Relaxed structures: I4/mmm In(001) on Immm Nb3B4(101)

9 cells of In(001) on 4 of Nb3B4(101), with [120] along [11-1]; the film is strained by +0.0% and −3.4% in the plane and +3.9% along its normal. The learned potential PET-MAD placed the film on the substrate, for up to three pairs of terminations. DFT then relaxed up to 6 Å on each side of the interface, with the rest of the substrate held and the rest of the film rigid, and the same atoms of each slab alone.

The interface (B64In45Nb48), relaxed in r2SCAN+rVV10:
157
Lattice="-1.6491 7.2079 0 -13.1929 0 0 0 0 38.4" pbc="T T F"
B -11.541 3.39 7.698
B -8.243 3.39 7.698
B -4.945 3.39 7.698
B -1.647 3.39 7.698
Nb -13.192 4.859 7.922
Nb -9.894 4.859 7.922
Nb -6.596 4.859 7.922
Nb -3.297 4.859 7.922
B -11.544 0.242 8.584
B -8.245 0.242 8.584
B -4.947 0.242 8.584
B -1.649 0.242 8.584
Nb -13.194 2.048 8.829
Nb -9.896 2.048 8.829
Nb -6.598 2.048 8.829
Nb -3.3 2.048 8.829
B -11.545 3.909 9.332
B -8.247 3.909 9.332
B -4.948 3.909 9.332
B -1.65 3.909 9.332
Nb -11.544 6.392 9.789
Nb -8.246 6.392 9.789
Nb -4.948 6.392 9.789
Nb -1.65 6.392 9.789
B -11.545 0.844 10.219
B -8.246 0.844 10.219
B -4.948 0.844 10.219
B -1.65 0.844 10.219
B -11.544 2.592 10.598
B -8.246 2.592 10.598
B -4.948 2.592 10.598
B -1.65 2.592 10.598
Nb -13.194 4.257 10.964
Nb -9.895 4.257 10.964
Nb -6.597 4.257 10.964
Nb -3.299 4.257 10.964
B -13.193 6.762 11.544
B -9.895 6.762 11.544
B -6.597 6.762 11.544
B -3.299 6.762 11.544
Nb -13.192 1.365 11.938
Nb -9.894 1.365 11.938
Nb -6.596 1.365 11.938
Nb -3.298 1.365 11.938
B -11.545 3.182 12.344
B -8.247 3.182 12.344
B -4.948 3.182 12.344
B -1.65 3.182 12.344
Nb -11.544 5.694 12.899
Nb -8.245 5.694 12.899
Nb -4.947 5.694 12.899
Nb -1.649 5.694 12.899
B -11.544 0.146 13.27
B -8.245 0.146 13.27
B -4.947 0.146 13.27
B -1.649 0.146 13.27
B -11.544 1.908 13.663
B -8.245 1.908 13.663
B -4.947 1.908 13.663
B -1.649 1.908 13.663
Nb -13.194 3.575 14.035
Nb -9.895 3.573 14.034
Nb -6.596 3.574 14.034
Nb -3.298 3.573 14.035
B -13.191 6.075 14.596
B -9.893 6.074 14.598
B -6.594 6.075 14.595
B -3.295 6.077 14.597
Nb -13.194 0.69 14.995
Nb -9.898 0.686 14.995
Nb -6.597 0.685 14.992
Nb -3.303 0.687 14.993
B -11.546 2.499 15.389
B -8.247 2.494 15.385
B -4.949 2.497 15.386
B -1.65 2.496 15.386
Nb -11.546 5.005 15.975
Nb -8.244 5.003 15.972
Nb -4.945 5.007 15.972
Nb -1.648 5.011 15.974
B -13.198 6.673 16.348
B -9.898 6.668 16.345
B -6.6 6.67 16.341
B -3.303 6.674 16.345
B -11.539 1.218 16.721
B -8.241 1.214 16.709
B -4.943 1.217 16.712
B -1.645 1.22 16.712
Nb -13.198 2.892 17.124
Nb -9.898 2.889 17.119
Nb -6.598 2.886 17.118
Nb -3.3 2.888 17.12
B -6.583 5.33 17.646
B -13.185 5.341 17.654
B -9.886 5.329 17.659
B -3.289 5.342 17.654
Nb -11.545 7.195 18.076
Nb -8.24 7.189 18.065
Nb -4.957 7.204 18.071
Nb -1.655 7.206 18.076
B -8.253 1.82 18.346
B -11.553 1.823 18.363
B -4.942 1.828 18.353
B -1.663 1.823 18.355
Nb -1.64 4.343 19.036
Nb -11.545 4.349 19.083
Nb -8.225 4.352 19.052
Nb -4.936 4.351 19.066
B -13.206 5.902 19.297
B -9.89 5.906 19.291
B -6.595 5.926 19.279
B -3.292 5.903 19.292
In -6.599 2.039 20.145
In -13.234 2.161 20.233
In -9.86 2.155 20.19
In -3.287 2.239 20.283
In -4.837 6.701 21.021
In -8.356 6.548 21.105
In -11.569 6.633 21.094
In -1.639 6.6 21.1
In -6.323 4.312 21.859
In -11.341 3.92 22.208
In -1.208 2.155 23.232
In -8.66 3.629 23.415
In -8.204 0.451 23.606
In -11.343 1.161 23.575
In -4.226 2.897 23.591
In -13.69 5.237 23.612
In -3.507 6.074 23.64
In -6.683 7.018 23.659
In -0.133 0.1 26.027
In -3.248 0.9 26.027
In -6.363 1.701 26.027
In -9.478 2.502 26.027
In -12.593 3.303 26.027
In -2.515 4.104 26.027
In -5.63 4.905 26.027
In -8.745 5.706 26.027
In -11.86 6.506 26.027
In -8.289 0.491 28.433
In -11.403 1.292 28.433
In -1.326 2.093 28.433
In -4.441 2.894 28.433
In -7.556 3.695 28.433
In -10.671 4.496 28.433
In -13.786 5.297 28.433
In -3.708 6.098 28.433
In -6.823 6.898 28.433
In -0.135 0.094 30.851
In -3.249 0.894 30.851
In -6.365 1.695 30.851
In -9.479 2.496 30.851
In -12.595 3.297 30.851
In -2.517 4.098 30.851
In -5.632 4.899 30.851
In -8.747 5.7 30.851
In -11.862 6.5 30.851

The strained slab of I4/mmm In(001) alone (In45), relaxed in r2SCAN+rVV10:
45
Lattice="-1.6491 7.2079 0 -13.1929 0 0 0 0 23.04" pbc="T T F"
In -0.087 0.008 6.52
In -3.203 0.807 6.524
In -6.317 1.616 6.521
In -9.434 2.418 6.519
In -12.55 3.207 6.522
In -2.471 4.012 6.519
In -5.586 4.814 6.52
In -8.7 5.625 6.518
In -11.816 6.413 6.523
In -8.242 0.42 9.016
In -11.354 1.217 9.018
In -1.279 2.017 9.02
In -4.395 2.819 9.02
In -7.512 3.621 9.018
In -10.624 4.423 9.018
In -13.739 5.22 9.018
In -3.659 6.022 9.017
In -6.776 6.822 9.021
In -0.061 0.042 11.521
In -3.176 0.843 11.521
In -6.291 1.644 11.521
In -9.406 2.445 11.521
In -12.521 3.245 11.521
In -2.443 4.046 11.521
In -5.558 4.847 11.521
In -8.673 5.648 11.521
In -11.788 6.449 11.521
In -8.216 0.434 13.926
In -11.332 1.235 13.926
In -1.254 2.035 13.926
In -4.369 2.836 13.926
In -7.484 3.637 13.926
In -10.599 4.438 13.926
In -13.714 5.239 13.926
In -3.636 6.04 13.926
In -6.751 6.841 13.926
In -0.063 0.036 16.344
In -3.178 0.837 16.344
In -6.293 1.638 16.344
In -9.408 2.438 16.344
In -12.523 3.239 16.344
In -2.445 4.04 16.344
In -5.56 4.841 16.344
In -8.675 5.642 16.344
In -11.79 6.443 16.344

The interface (B64In45Nb48), relaxed in r2SCAN+rVV10:
157
Lattice="-1.6491 7.2079 0 -13.1929 0 0 0 0 38.4" pbc="T T F"
B -11.542 1.125 7.644
B -8.244 1.125 7.644
B -4.946 1.125 7.644
B -1.648 1.125 7.644
Nb -13.196 2.786 7.975
Nb -9.898 2.786 7.975
Nb -6.6 2.786 7.975
Nb -3.302 2.786 7.975
B -11.546 4.507 8.407
B -8.247 4.507 8.407
B -4.949 4.507 8.407
B -1.651 4.507 8.407
Nb -11.544 7.087 8.705
Nb -8.246 7.087 8.705
Nb -4.948 7.087 8.705
Nb -1.65 7.087 8.705
B -11.545 1.56 9.291
B -8.247 1.56 9.291
B -4.949 1.56 9.291
B -1.651 1.56 9.291
B -11.544 3.3 9.675
B -8.246 3.3 9.675
B -4.948 3.3 9.675
B -1.65 3.3 9.675
Nb -13.193 4.977 9.974
Nb -9.895 4.977 9.974
Nb -6.596 4.977 9.974
Nb -3.298 4.977 9.974
B -11.544 0.231 10.514
B -8.245 0.231 10.514
B -4.947 0.231 10.514
B -1.649 0.231 10.514
Nb -13.193 2.042 10.954
Nb -9.895 2.042 10.954
Nb -6.597 2.042 10.954
Nb -3.298 2.042 10.954
B -11.545 3.883 11.386
B -8.247 3.883 11.386
B -4.949 3.883 11.386
B -1.65 3.883 11.386
Nb -11.544 6.397 11.904
Nb -8.246 6.397 11.904
Nb -4.947 6.397 11.904
Nb -1.649 6.397 11.904
B -11.545 0.83 12.284
B -8.247 0.83 12.284
B -4.948 0.83 12.284
B -1.65 0.83 12.284
B -11.544 2.594 12.688
B -8.246 2.594 12.688
B -4.948 2.594 12.688
B -1.649 2.594 12.688
Nb -13.193 4.252 13.048
Nb -9.895 4.252 13.048
Nb -6.596 4.252 13.048
Nb -3.298 4.252 13.048
B -13.193 6.758 13.608
B -9.895 6.758 13.608
B -6.596 6.758 13.608
B -3.298 6.758 13.608
Nb -13.193 1.371 14.011
Nb -9.893 1.37 14.006
Nb -6.595 1.371 14.008
Nb -3.297 1.371 14.01
B -11.549 3.178 14.418
B -8.251 3.18 14.422
B -4.95 3.18 14.422
B -1.652 3.18 14.422
Nb -11.537 5.68 14.972
Nb -8.241 5.684 14.97
Nb -4.941 5.685 14.97
Nb -1.642 5.681 14.973
B -11.542 0.136 15.33
B -8.242 0.138 15.335
B -4.95 0.142 15.334
B -1.651 0.138 15.334
B -11.536 1.899 15.732
B -8.237 1.903 15.738
B -4.939 1.904 15.741
B -1.641 1.903 15.736
Nb -9.897 3.575 16.145
Nb -6.595 3.57 16.141
Nb -3.292 3.575 16.149
Nb -13.19 3.574 16.151
B -13.182 6.036 16.657
B -9.897 6.042 16.674
B -3.291 6.044 16.672
B -6.594 6.058 16.661
Nb -13.19 0.659 17.067
Nb -9.886 0.67 17.057
Nb -6.597 0.678 17.072
Nb -3.294 0.68 17.07
B -11.537 2.496 17.473
B -8.249 2.512 17.514
B -4.944 2.516 17.515
B -1.637 2.504 17.5
Nb -8.238 4.995 18.05
Nb -4.959 4.997 18.043
Nb -11.556 5 18.095
Nb -1.627 5 18.086
B -13.183 6.693 18.293
B -9.895 6.709 18.313
B -6.595 6.721 18.301
B -3.301 6.709 18.31
B -11.54 1.162 18.66
B -8.245 1.174 18.696
B -4.938 1.181 18.698
B -1.639 1.169 18.695
Nb -13.153 2.702 19.168
Nb -9.939 2.722 19.184
Nb -6.596 2.746 19.204
Nb -3.265 2.771 19.177
In -9.694 5.549 20.513
In -6.679 5.516 20.462
In -3.664 5.583 20.487
In -12.634 7.045 20.666
In -1.147 4.437 21.124
In -4.831 1.221 21.18
In -1.764 1.246 21.244
In -8.289 1.28 21.201
In -11.515 3.431 21.582
In -6.449 3.404 22.553
In -2.745 5.989 23.419
In -5.846 6.45 23.497
In -10.369 1.275 23.582
In -3.539 2.822 23.6
In -9.311 4.466 23.595
In -12.771 5.39 23.643
In -13.46 1.917 23.734
In -7.181 0.441 23.814
In -2.066 0.773 26.089
In -5.181 1.574 26.089
In -8.296 2.375 26.089
In -11.411 3.176 26.089
In -1.333 3.977 26.089
In -4.448 4.778 26.089
In -7.563 5.579 26.089
In -10.678 6.38 26.089
In -13.793 7.18 26.089
In -7.107 0.364 28.495
In -10.222 1.165 28.495
In -13.337 1.966 28.495
In -3.259 2.767 28.495
In -6.374 3.568 28.495
In -9.489 4.369 28.495
In -12.604 5.17 28.495
In -2.526 5.971 28.495
In -5.641 6.771 28.495
In -2.068 0.767 30.913
In -5.183 1.568 30.913
In -8.298 2.369 30.913
In -11.413 3.17 30.913
In -1.335 3.971 30.913
In -4.45 4.772 30.913
In -7.565 5.573 30.913
In -10.68 6.373 30.913
In -13.795 7.174 30.913

The interface (B64In45Nb48), relaxed in r2SCAN+rVV10:
157
Lattice="-1.6491 7.2079 0 -13.1929 0 0 0 0 38.4" pbc="T T F"
Nb -13.191 0.024 7.661
Nb -9.893 0.024 7.661
Nb -6.595 0.024 7.661
Nb -3.296 0.024 7.661
B -11.543 1.546 8.089
B -8.244 1.546 8.089
B -4.946 1.546 8.089
B -1.648 1.546 8.089
B -11.543 3.254 8.465
B -8.245 3.254 8.465
B -4.947 3.254 8.465
B -1.649 3.254 8.465
Nb -13.192 4.931 8.708
Nb -9.894 4.931 8.708
Nb -6.596 4.931 8.708
Nb -3.298 4.931 8.708
B -11.543 0.244 9.322
B -8.245 0.244 9.322
B -4.947 0.244 9.322
B -1.648 0.244 9.322
Nb -13.193 2.08 9.721
Nb -9.894 2.08 9.721
Nb -6.596 2.08 9.721
Nb -3.298 2.08 9.721
B -11.544 3.9 10.126
B -8.246 3.9 10.126
B -4.947 3.9 10.126
B -1.649 3.9 10.126
Nb -11.544 6.373 10.635
Nb -8.246 6.373 10.635
Nb -4.947 6.373 10.635
Nb -1.649 6.373 10.635
B -11.545 0.83 11.063
B -8.246 0.83 11.063
B -4.948 0.83 11.063
B -1.65 0.83 11.063
B -11.544 2.599 11.458
B -8.245 2.599 11.458
B -4.947 2.599 11.458
B -1.649 2.599 11.458
Nb -13.193 4.254 11.812
Nb -9.895 4.254 11.812
Nb -6.596 4.254 11.812
Nb -3.298 4.254 11.812
B -13.193 6.755 12.37
B -9.894 6.755 12.37
B -6.596 6.755 12.37
B -3.298 6.755 12.37
Nb -13.192 1.365 12.78
Nb -9.893 1.365 12.78
Nb -6.595 1.365 12.78
Nb -3.297 1.365 12.78
B -11.544 3.188 13.177
B -8.245 3.188 13.177
B -4.947 3.188 13.177
B -1.649 3.188 13.177
Nb -11.544 5.694 13.737
Nb -8.245 5.694 13.737
Nb -4.947 5.694 13.737
Nb -1.649 5.694 13.737
B -11.55 0.149 14.11
B -8.254 0.149 14.109
B -4.955 0.149 14.107
B -1.656 0.15 14.109
B -11.542 1.905 14.512
B -8.243 1.905 14.512
B -4.944 1.906 14.511
B -1.645 1.907 14.51
Nb -13.196 3.557 14.887
Nb -9.899 3.556 14.887
Nb -6.601 3.556 14.885
Nb -3.3 3.557 14.886
B -13.19 6.089 15.416
B -9.892 6.088 15.414
B -6.594 6.089 15.41
B -3.295 6.09 15.413
Nb -13.195 0.695 15.843
Nb -9.895 0.692 15.847
Nb -6.597 0.692 15.841
Nb -3.298 0.694 15.843
B -11.546 2.509 16.287
B -8.248 2.508 16.287
B -4.951 2.509 16.286
B -1.654 2.51 16.285
Nb -11.542 4.983 16.791
Nb -8.241 4.979 16.777
Nb -4.942 4.981 16.776
Nb -1.645 4.984 16.787
B -6.601 6.668 17.145
B -13.198 6.666 17.159
B -9.887 6.665 17.153
B -3.296 6.666 17.153
B -1.648 1.202 17.549
B -11.55 1.203 17.553
B -8.24 1.202 17.554
B -4.951 1.201 17.552
Nb -13.199 2.889 18.035
Nb -9.892 2.899 18.046
Nb -6.595 2.885 18.047
Nb -3.299 2.893 18.041
B -9.888 5.379 18.34
B -6.603 5.385 18.32
B -3.299 5.386 18.341
B -13.207 5.383 18.354
Nb -11.545 7.17 18.843
Nb -4.952 7.171 18.845
Nb -8.253 7.162 18.879
Nb -1.663 7.166 18.89
B -11.542 1.663 19.204
B -8.25 1.664 19.21
B -4.946 1.661 19.208
B -1.656 1.671 19.205
In -3.504 4.916 20.568
In -9.948 5.11 20.622
In -6.49 5.083 20.573
In -12.984 5.283 20.694
In -13.174 2.387 20.947
In -9.912 2.146 21.019
In -6.612 2.224 21.007
In -3.315 1.994 21.059
In -2.064 6.911 22.088
In -7.936 6.855 22.372
In -4.952 6.664 23.145
In -4.473 3.445 23.534
In -8.57 1.078 23.603
In -11.593 1.763 23.627
In -10.474 4.974 23.58
In -1.555 2.324 23.695
In -7.465 4.035 23.659
In -13.508 5.366 23.779
In -0.243 0.445 26.104
In -3.358 1.246 26.104
In -6.473 2.047 26.104
In -9.588 2.848 26.104
In -12.703 3.648 26.104
In -2.625 4.449 26.104
In -5.74 5.25 26.104
In -8.855 6.051 26.104
In -11.97 6.852 26.104
In -5.284 0.036 28.509
In -8.399 0.837 28.509
In -11.514 1.638 28.509
In -1.436 2.439 28.509
In -4.551 3.24 28.509
In -7.666 4.04 28.509
In -10.781 4.841 28.509
In -13.896 5.642 28.509
In -3.818 6.443 28.509
In -0.245 0.439 30.927
In -3.36 1.24 30.927
In -6.475 2.041 30.927
In -9.59 2.842 30.927
In -12.705 3.643 30.927
In -2.627 4.443 30.927
In -5.742 5.244 30.927
In -8.857 6.045 30.927
In -11.972 6.846 30.927
